Relaxed surfaces of Mg2Cu (I4/mcm)

Miller indices refer to the conventional cell with roughly a = 6.4 Å, c = 5.2 Å. A slab's termination, or an adsorbate's site, needn't be the most stable one. Unless it was free, the lattice is the bulk crystal's, which may come from another functional.

A (211) slab (8 Cu and 16 Mg atoms), relaxed in RPBE:
24
Lattice="5.3336 0 0 1.3827 8.3084 0 0 0 23.2888" pbc="T T F"
Cu 2.057 7.46 7.354
Mg 4.785 3.441 7.472
Mg 4.732 6.866 7.617
Mg 2.038 1.444 7.742
Mg 2.098 4.853 8.169
Cu 4.646 0.947 8.414
Cu 3.335 2.883 9.71
Mg 2.039 7.334 9.989
Mg 0.688 2.415 10.339
Mg 4.716 5.231 10.336
Mg 3.353 0.314 10.781
Cu 2.053 4.775 10.981
Cu 6.046 6.685 12.308
Mg 3.363 2.837 12.508
Mg 0.695 0.736 12.95
Mg 3.383 6.229 12.953
Mg 0.727 4.126 13.3
Cu 3.381 0.268 13.579
Cu 2.07 2.204 14.875
Mg 6.001 6.607 15.12
Mg 4.678 1.707 15.547
Mg 3.367 4.594 15.672
Mg 3.314 8.019 15.816
Cu 0.708 4 15.934

A (211) slab with H added as an adsorbate (16 Cu, 1 H and 32 Mg atoms), relaxed in RPBE with the first 24 atoms held:
49
Lattice="-3.9509 8.3084 0 -10.6671 0 0 0 0 23.2888" pbc="T T F"
Cu -13.944 7.46 6.104
Cu -8.61 7.46 6.104
Mg -11.216 3.441 6.222
Mg -5.882 3.441 6.222
Mg -11.269 6.866 6.367
Mg -5.935 6.866 6.367
Mg -8.629 1.444 6.492
Mg -3.296 1.444 6.492
Mg -8.569 4.853 6.919
Mg -3.235 4.853 6.919
Cu -6.021 0.947 7.164
Cu -0.687 0.947 7.164
Cu -7.332 2.883 8.46
Cu -1.998 2.883 8.46
Mg -13.962 7.334 8.739
Mg -8.628 7.334 8.739
Mg -9.979 2.415 9.089
Mg -4.646 2.415 9.089
Mg -11.285 5.231 9.086
Mg -5.951 5.231 9.086
Mg -7.314 0.314 9.531
Mg -1.98 0.314 9.531
Cu -8.615 4.775 9.731
Cu -3.281 4.775 9.731
Cu -9.953 6.683 11.083
Cu -4.623 6.676 11.061
Mg -7.3 2.837 11.289
Mg -1.974 2.814 11.262
Mg -10.004 0.705 11.696
Mg -4.659 0.716 11.732
Mg -12.61 6.22 11.72
Mg -7.283 6.203 11.742
Mg -9.962 4.121 12.044
Mg -4.6 4.117 12.078
Cu -1.975 0.242 12.326
Cu -7.313 0.264 12.361
Cu -8.67 2.167 13.594
Cu -3.287 2.162 13.607
Mg -10.031 6.588 13.906
Mg -4.689 6.571 13.874
Mg -11.372 1.649 14.32
Mg -6.029 1.622 14.39
Mg -12.739 4.539 14.416
Mg -7.381 4.559 14.441
Mg -12.726 7.99 14.577
Mg -7.367 7.976 14.572
Cu -4.717 3.903 14.738
Cu -10.038 3.959 14.666
H -6.075 3.374 15.519

A (211) slab with H added as an adsorbate (16 Cu, 1 H and 32 Mg atoms), relaxed in RPBE with the first 24 atoms held:
49
Lattice="-3.9509 8.3084 0 -10.6671 0 0 0 0 23.2888" pbc="T T F"
Cu -13.944 7.46 6.104
Cu -8.61 7.46 6.104
Mg -11.216 3.441 6.222
Mg -5.882 3.441 6.222
Mg -11.269 6.866 6.367
Mg -5.935 6.866 6.367
Mg -8.629 1.444 6.492
Mg -3.296 1.444 6.492
Mg -8.569 4.853 6.919
Mg -3.235 4.853 6.919
Cu -6.021 0.947 7.164
Cu -0.687 0.947 7.164
Cu -7.332 2.883 8.46
Cu -1.998 2.883 8.46
Mg -13.962 7.334 8.739
Mg -8.628 7.334 8.739
Mg -9.979 2.415 9.089
Mg -4.646 2.415 9.089
Mg -11.285 5.231 9.086
Mg -5.951 5.231 9.086
Mg -7.314 0.314 9.531
Mg -1.98 0.314 9.531
Cu -8.615 4.775 9.731
Cu -3.281 4.775 9.731
Cu -9.963 6.674 11.078
Cu -4.612 6.682 11.116
Mg -7.271 2.836 11.259
Mg -1.967 2.819 11.272
Mg -9.979 0.745 11.693
Mg -4.656 0.727 11.72
Mg -7.289 6.214 11.721
Mg -12.621 6.196 11.769
Mg -9.933 4.107 12.055
Mg -4.584 4.115 12.085
Cu -1.967 0.246 12.342
Cu -7.311 0.245 12.359
Cu -8.565 2.185 13.6
Cu -3.235 2.146 13.661
Mg -10.047 6.547 13.903
Mg -4.655 6.617 13.955
Mg -5.989 1.659 14.342
Mg -11.303 1.563 14.391
Mg -12.599 4.489 14.417
Mg -7.295 4.567 14.449
Mg -12.653 8.003 14.605
Mg -7.409 7.965 14.555
Cu -9.944 3.903 14.699
Cu -4.605 3.963 14.708
H -3.835 8.035 15.175
